Relaxed crystal structures

IrTa2O6 (P42/mnm), relaxed in r2SCAN:
{"group": "P4_2/mnm", "cell": {"a": 4.815, "c": 8.962}, "sites": [["Ir", "2a", 0, 0, 0], ["Ta", "4e", 0, 0, 0.3359], ["O", "4f", 0.3026, 0.3026, 0], ["O", "8j", 0.2946, 0.2946, 0.3292]]}
